Relaxed structures: Pm-3m BaNbO3(100) on Fm-3m CaSe(100)

1 cell of BaNbO3(100) on 1 of CaSe(100), with [001] along [011]; the film is strained by +2.4% and +2.4% in the plane and −1.1% along its normal. The learned potential PET-MAD placed the film on the substrate, for up to three pairs of terminations. DFT then relaxed up to 6 Å on each side of the interface, with the rest of the substrate held and the rest of the film rigid, and the same atoms of each slab alone.

The interface (3 Ba, 7 Ca, 3 Nb, 9 O and 7 Se atoms), relaxed in r2SCAN+rVV10:
29
Lattice="4.1864 0 0 0 4.1864 0 0 0 44.8" pbc="T T F"
Se 2.094 2.092 7.265
Ca 0.001 4.185 7.377
Ca 2.094 2.093 10.23
Se 4.185 4.186 10.271
Ca 0 0 13.209
Se 2.093 2.093 13.209
Se 0 0 16.169
Ca 2.093 2.093 16.169
Ca 0 0 19.129
Se 2.093 2.093 19.129
Ca 2.095 2.093 22.019
Se 0.002 0 22.143
Se 2.096 2.094 24.876
Ca 0.001 0.001 25.402
O 0.007 2.091 27.476
Nb 2.101 2.091 27.498
O 2.102 4.185 27.476
O 2.101 2.092 29.477
Ba 0.008 4.184 29.467
O 0.008 2.092 31.504
Nb 2.101 2.092 31.49
O 2.101 4.185 31.504
O 2.102 2.093 33.53
Ba 0.007 4.184 33.481
O 2.104 0 35.553
O 0.01 2.093 35.553
Nb 2.104 2.094 35.563
Ba 0.017 0.001 37.388
O 2.097 2.089 37.531

The strained slab of Pm-3m BaNbO3(100) alone (3 Ba, 3 Nb and 9 O atoms), relaxed in r2SCAN+rVV10:
15
Lattice="4.1864 0 0 0 4.1864 0 0 0 23.04" pbc="T T F"
O 0.013 2.084 6.512
O 2.108 4.186 6.513
Nb 2.109 2.08 6.572
Ba 0.016 4.181 8.417
O 2.108 2.089 8.479
O 0.015 2.089 10.507
Nb 2.109 2.089 10.496
O 2.109 4.182 10.507
O 2.111 2.089 12.532
Ba 0.016 4.18 12.484
O 0.019 2.09 14.555
Nb 2.113 2.09 14.565
O 2.113 4.182 14.555
Ba 0.026 4.184 16.39
O 2.106 2.085 16.533

The interface (3 Ba, 7 Ca, 3 Nb, 9 O and 7 Se atoms), relaxed in r2SCAN+rVV10:
29
Lattice="4.1864 0 0 0 4.1864 0 0 0 44.8" pbc="T T F"
Se 2.094 2.092 7.12
Ca 0.001 4.185 7.232
Ca 2.094 2.093 10.085
Se 4.185 4.186 10.127
Ca 0 0 13.064
Se 2.093 2.093 13.064
Se 0 0 16.024
Ca 2.093 2.093 16.024
Ca 0 0 18.985
Se 2.093 2.093 18.985
Ca 2.095 2.095 21.905
Se 0.002 0.002 21.975
Se 2.096 2.096 24.806
Ca 0.004 0.003 25.052
O 0.005 0.005 27.597
Ba 2.099 2.098 27.875
Nb 0.006 0.005 29.622
O 2.099 0.005 29.646
O 0.005 2.098 29.646
O 0.005 0.005 31.611
Ba 2.099 2.098 31.727
Nb 0.006 0.005 33.659
O 2.098 0.005 33.658
O 0.007 2.099 33.659
O 0.006 0.004 35.69
Ba 2.093 2.099 35.765
Nb 4.184 0.012 37.599
O 2.101 0.007 37.654
O 0.002 2.095 37.656

The strained slab of Pm-3m BaNbO3(100) alone (3 Ba, 3 Nb and 9 O atoms), relaxed in r2SCAN+rVV10:
15
Lattice="4.1864 0 0 0 4.1864 0 0 0 23.04" pbc="T T F"
O 0.007 0.009 6.526
Ba 2.103 2.103 6.645
Nb 0.009 0.01 8.479
O 2.101 0.01 8.479
O 0.009 2.103 8.479
O 0.009 0.01 10.481
Ba 2.102 2.103 10.601
Nb 0.009 0.009 12.535
O 2.101 0.01 12.534
O 0.01 2.104 12.535
O 0.009 0.009 14.565
Ba 2.096 2.104 14.641
Nb 0.001 0.017 16.475
O 2.104 0.011 16.53
O 0.005 2.1 16.532
